Relaxed structures: CdGa4Bi4Se

Hydrostatic pressure was applied to CdGa4Bi4Se. The atoms and the lattice relaxed at each pressure.

CdGa4Bi4Se (R3m), relaxed in MS-PBEl (VASP):
{"group": "R3m", "cell": {"a": 4.504, "c": 54.519}, "sites": [["Bi", "3a", 0, 0, 0.1446], ["Bi", "3a", 0, 0, 0.5452], ["Bi", "3a", 0, 0, 0.7431], ["Bi", "3a", 0, 0, 0.9449], ["Cd", "3a", 0, 0, 0.9973], ["Ga", "3a", 0, 0, 0.1961], ["Ga", "3a", 0, 0, 0.393], ["Ga", "3a", 0, 0, 0.5957], ["Ga", "3a", 0, 0, 0.7939], ["Se", "3a", 0, 0, 0.3475]]}

CdGa4Bi4Se (R3m), at 2 GPa, relaxed in r2SCAN (VASP):
{"group": "R3m", "cell": {"a": 4.41, "c": 53.784}, "sites": [["Bi", "3a", 0, 0, 0.1441], ["Bi", "3a", 0, 0, 0.5448], ["Bi", "3a", 0, 0, 0.7434], ["Bi", "3a", 0, 0, 0.9455], ["Cd", "3a", 0, 0, 0.9981], ["Ga", "3a", 0, 0, 0.1945], ["Ga", "3a", 0, 0, 0.3936], ["Ga", "3a", 0, 0, 0.5953], ["Ga", "3a", 0, 0, 0.7938], ["Se", "3a", 0, 0, 0.3483]]}

CdGa4Bi4Se (R3m), at 2 GPa, relaxed in PBEsol (VASP):
{"group": "R3m", "cell": {"a": 4.398, "c": 53.332}, "sites": [["Bi", "3a", 0, 0, 0.0543], ["Bi", "3a", 0, 0, 0.2568], ["Bi", "3a", 0, 0, 0.4552], ["Bi", "3a", 0, 0, 0.8561], ["Cd", "3a", 0, 0, 0.0015], ["Ga", "3a", 0, 0, 0.2062], ["Ga", "3a", 0, 0, 0.4045], ["Ga", "3a", 0, 0, 0.6064], ["Ga", "3a", 0, 0, 0.8055], ["Se", "3a", 0, 0, 0.6522]]}

CdGa4Bi4Se (R3m), at 2 GPa, relaxed in MS-PBEl (VASP):
{"group": "R3m", "cell": {"a": 4.432, "c": 53.938}, "sites": [["Bi", "3a", 0, 0, 0.0544], ["Bi", "3a", 0, 0, 0.2569], ["Bi", "3a", 0, 0, 0.4548], ["Bi", "3a", 0, 0, 0.8559], ["Cd", "3a", 0, 0, 0.002], ["Ga", "3a", 0, 0, 0.2063], ["Ga", "3a", 0, 0, 0.4041], ["Ga", "3a", 0, 0, 0.6068], ["Ga", "3a", 0, 0, 0.8053], ["Se", "3a", 0, 0, 0.6522]]}

CdGa4Bi4Se (R3m), at 4 GPa, relaxed in r2SCAN (VASP):
{"group": "R3m", "cell": {"a": 4.358, "c": 53.174}, "sites": [["Bi", "3a", 0, 0, 0.0545], ["Bi", "3a", 0, 0, 0.2566], ["Bi", "3a", 0, 0, 0.4552], ["Bi", "3a", 0, 0, 0.8559], ["Cd", "3a", 0, 0, 0.0019], ["Ga", "3a", 0, 0, 0.2062], ["Ga", "3a", 0, 0, 0.4047], ["Ga", "3a", 0, 0, 0.6064], ["Ga", "3a", 0, 0, 0.8055], ["Se", "3a", 0, 0, 0.6518]]}

CdGa4Bi4Se (R3m), at 4 GPa, relaxed in PBEsol (VASP):
{"group": "R3m", "cell": {"a": 4.346, "c": 52.713}, "sites": [["Bi", "3a", 0, 0, 0.1439], ["Bi", "3a", 0, 0, 0.5448], ["Bi", "3a", 0, 0, 0.7432], ["Bi", "3a", 0, 0, 0.9458], ["Cd", "3a", 0, 0, 0.9986], ["Ga", "3a", 0, 0, 0.1945], ["Ga", "3a", 0, 0, 0.3936], ["Ga", "3a", 0, 0, 0.5955], ["Ga", "3a", 0, 0, 0.7938], ["Se", "3a", 0, 0, 0.3477]]}

CdGa4Bi4Se (R3m), at 4 GPa, relaxed in MS-PBEl (VASP):
{"group": "R3m", "cell": {"a": 4.376, "c": 53.044}, "sites": [["Bi", "3a", 0, 0, 0.1439], ["Bi", "3a", 0, 0, 0.5443], ["Bi", "3a", 0, 0, 0.7439], ["Bi", "3a", 0, 0, 0.9451], ["Cd", "3a", 0, 0, 0.998], ["Ga", "3a", 0, 0, 0.1942], ["Ga", "3a", 0, 0, 0.3943], ["Ga", "3a", 0, 0, 0.5947], ["Ga", "3a", 0, 0, 0.7947], ["Se", "3a", 0, 0, 0.3483]]}

CdGa4Bi4Se (R3m), at 6 GPa, relaxed in r2SCAN (VASP):
{"group": "R3m", "cell": {"a": 4.312, "c": 52.677}, "sites": [["Bi", "3a", 0, 0, 0.1441], ["Bi", "3a", 0, 0, 0.5448], ["Bi", "3a", 0, 0, 0.7435], ["Bi", "3a", 0, 0, 0.9454], ["Cd", "3a", 0, 0, 0.998], ["Ga", "3a", 0, 0, 0.1945], ["Ga", "3a", 0, 0, 0.3936], ["Ga", "3a", 0, 0, 0.5952], ["Ga", "3a", 0, 0, 0.7939], ["Se", "3a", 0, 0, 0.3481]]}

CdGa4Bi4Se (R3m), at 6 GPa, relaxed in PBEsol (VASP):
{"group": "R3m", "cell": {"a": 4.301, "c": 52.193}, "sites": [["Bi", "3a", 0, 0, 0.1439], ["Bi", "3a", 0, 0, 0.5449], ["Bi", "3a", 0, 0, 0.7431], ["Bi", "3a", 0, 0, 0.9458], ["Cd", "3a", 0, 0, 0.9987], ["Ga", "3a", 0, 0, 0.1945], ["Ga", "3a", 0, 0, 0.3936], ["Ga", "3a", 0, 0, 0.5955], ["Ga", "3a", 0, 0, 0.7937], ["Se", "3a", 0, 0, 0.3476]]}

CdGa4Bi4Se (R3m), at 6 GPa, relaxed in MS-PBEl (VASP):
{"group": "R3m", "cell": {"a": 4.332, "c": 52.503}, "sites": [["Bi", "3a", 0, 0, 0.1439], ["Bi", "3a", 0, 0, 0.5443], ["Bi", "3a", 0, 0, 0.7438], ["Bi", "3a", 0, 0, 0.9453], ["Cd", "3a", 0, 0, 0.9981], ["Ga", "3a", 0, 0, 0.1941], ["Ga", "3a", 0, 0, 0.3941], ["Ga", "3a", 0, 0, 0.5948], ["Ga", "3a", 0, 0, 0.7946], ["Se", "3a", 0, 0, 0.3481]]}
